Relaxed structures: Fm-3m Cu(111) on Fm-3m LaH2(111)

7 cells of Cu(111) on 3 of LaH2(111), with [2-31] along [1-21]; the film is strained by +3.6% and +3.6% in the plane and −2.4% along its normal. The learned potential PET-MAD placed the film on the substrate, for up to three pairs of terminations. DFT then relaxed up to 6 Å on each side of the interface, with the rest of the substrate held and the rest of the film rigid, and the same atoms of each slab alone.

The interface (Cu42H24La12), relaxed in r2SCAN+rVV10:
78
Lattice="0 6.9207 0 -5.9935 -3.4604 0 0 0 38.4" pbc="T T F"
H -2.001 -1.154 7.688
H -3.999 2.307 7.688
H -0.004 2.307 7.688
La -3.997 -0.002 8.581
La -1.999 3.458 8.581
La -0.001 6.918 8.581
H -4.005 -2.311 9.3
H -2.007 1.149 9.3
H -0.009 4.609 9.3
H -3.996 0.002 10.922
H -0.001 0.002 10.922
H -1.998 3.462 10.922
La -5.991 1.153 11.771
La -1.996 1.153 11.771
La -3.994 4.613 11.771
H -1.998 -1.153 12.589
H -3.996 2.307 12.589
H 0 2.307 12.589
H -3.996 -2.307 14.221
H -1.998 1.153 14.221
H 0 4.614 14.221
La -5.992 -1.156 14.997
La -2.004 -1.152 14.998
La -3.994 2.315 14.998
H -3.974 0.023 15.772
H -0.028 0.011 15.775
H -1.99 3.435 15.772
H -3.99 -2.302 17.081
H -5.99 1.162 17.212
H -1.99 -1.025 17.454
H -3.887 2.247 17.454
H -0.104 2.256 17.456
La -4.01 -0.018 18.223
La -5.959 3.462 18.226
La -2.007 3.496 18.225
H -1.993 1.161 18.87
Cu -1.995 1.169 20.605
Cu -5.367 -1.757 20.747
Cu -2.841 -1.367 20.742
Cu -3.767 3.176 20.746
Cu -4.608 0.759 20.878
Cu -1.043 3.639 20.878
Cu -0.329 6.034 20.882
Cu -4.273 -0.797 22.791
Cu -1.758 -0.29 22.755
Cu -3.386 1.692 22.756
Cu -0.858 2.11 22.753
Cu -5.149 3.647 22.793
Cu -2.569 4.124 22.793
Cu -0.001 4.63 22.896
Cu -3.994 -2.288 24.778
Cu -5.714 -0.342 24.791
Cu -3.141 0.198 24.781
Cu -0.581 0.668 24.782
Cu -4.824 2.168 24.791
Cu -2.268 2.649 24.781
Cu -1.447 5.147 24.792
Cu -5.427 -1.791 26.783
Cu -2.858 -1.297 26.783
Cu -4.571 0.68 26.783
Cu -2.002 1.175 26.783
Cu -3.714 3.152 26.783
Cu -1.146 3.646 26.783
Cu -0.29 6.118 26.783
Cu -4.279 -0.802 28.772
Cu -1.71 -0.308 28.772
Cu -5.992 1.175 28.772
Cu -3.423 1.669 28.772
Cu -0.854 2.164 28.772
Cu -5.135 3.647 28.772
Cu -2.567 4.141 28.772
Cu -3.995 -2.285 30.744
Cu -5.707 -0.308 30.744
Cu -3.138 0.186 30.744
Cu -0.57 0.681 30.744
Cu -4.851 2.164 30.744
Cu -2.282 2.658 30.744
Cu -1.426 5.13 30.744

The strained slab of Fm-3m Cu(111) alone (Cu42), relaxed in r2SCAN+rVV10:
42
Lattice="0 6.9207 0 -5.9935 -3.4604 0 0 0 23.04" pbc="T T F"
Cu -5.422 -1.793 6.567
Cu -2.854 -1.298 6.567
Cu -4.566 0.679 6.567
Cu -1.997 1.174 6.567
Cu -3.71 3.151 6.567
Cu -1.141 3.645 6.567
Cu -0.285 6.117 6.567
Cu -4.281 -0.803 8.539
Cu -1.713 -0.309 8.539
Cu -3.425 1.669 8.539
Cu -0.856 2.163 8.539
Cu -5.138 3.646 8.539
Cu -2.569 4.141 8.539
Cu 0 4.635 8.539
Cu -3.996 -2.284 10.525
Cu -5.709 -0.307 10.525
Cu -3.14 0.188 10.525
Cu -0.571 0.682 10.525
Cu -4.853 2.165 10.525
Cu -2.284 2.659 10.525
Cu -1.428 5.131 10.525
Cu -5.424 -1.789 12.512
Cu -2.855 -1.295 12.512
Cu -4.568 0.683 12.512
Cu -1.999 1.177 12.512
Cu -3.712 3.155 12.512
Cu -1.143 3.649 12.512
Cu -0.287 6.12 12.512
Cu -4.276 -0.8 14.501
Cu -1.708 -0.306 14.501
Cu -5.989 1.177 14.501
Cu -3.42 1.672 14.501
Cu -0.851 2.166 14.501
Cu -5.132 3.649 14.501
Cu -2.564 4.143 14.501
Cu -3.992 -2.283 16.473
Cu -5.704 -0.305 16.473
Cu -3.136 0.189 16.473
Cu -0.567 0.683 16.473
Cu -4.848 2.166 16.473
Cu -2.279 2.661 16.473
Cu -1.423 5.132 16.473
